Relaxed surfaces of N9Hf12Zn8 (P-3)

Miller indices refer to the conventional cell with roughly a = 5.5 Å, c = 14.9 Å. A slab's termination, or an adsorbate's site, needn't be the most stable one. Unless it was free, the lattice is the bulk crystal's, which may come from another functional.

A (0001) slab (12 Hf, 9 N and 8 Zn atoms), relaxed in r2SCAN:
29
Lattice="5.4936 0 0 -2.7468 4.7576 0 0 0 28.8787" pbc="T T F"
Zn 2.747 1.586 7.594
Zn 0.018 1.586 8.225
Zn -1.382 3.949 8.225
Zn 1.364 3.98 8.225
Hf 2.747 1.586 10.456
Hf 0 0 10.552
Hf 0 3.172 10.55
N 1.836 0.008 11.837
N 4.569 1.586 11.837
N 1.836 3.163 11.837
Hf 3.658 0.005 13.075
Hf 0.922 1.587 13.075
Hf 3.66 3.165 13.075
N 0 0 14.439
N 2.747 1.586 14.442
N 0 3.172 14.437
Hf -0.913 1.592 15.803
Hf 1.824 3.171 15.803
Hf -0.911 4.752 15.803
N 0.911 1.594 17.042
N -1.822 3.172 17.042
N 0.911 4.749 17.042
Hf 0 0 18.326
Hf 2.747 1.586 18.328
Hf 0 3.172 18.423
Zn 1.382 0.777 20.654
Zn 4.129 0.809 20.654
Zn 2.729 3.172 20.654
Zn 0 3.172 21.285
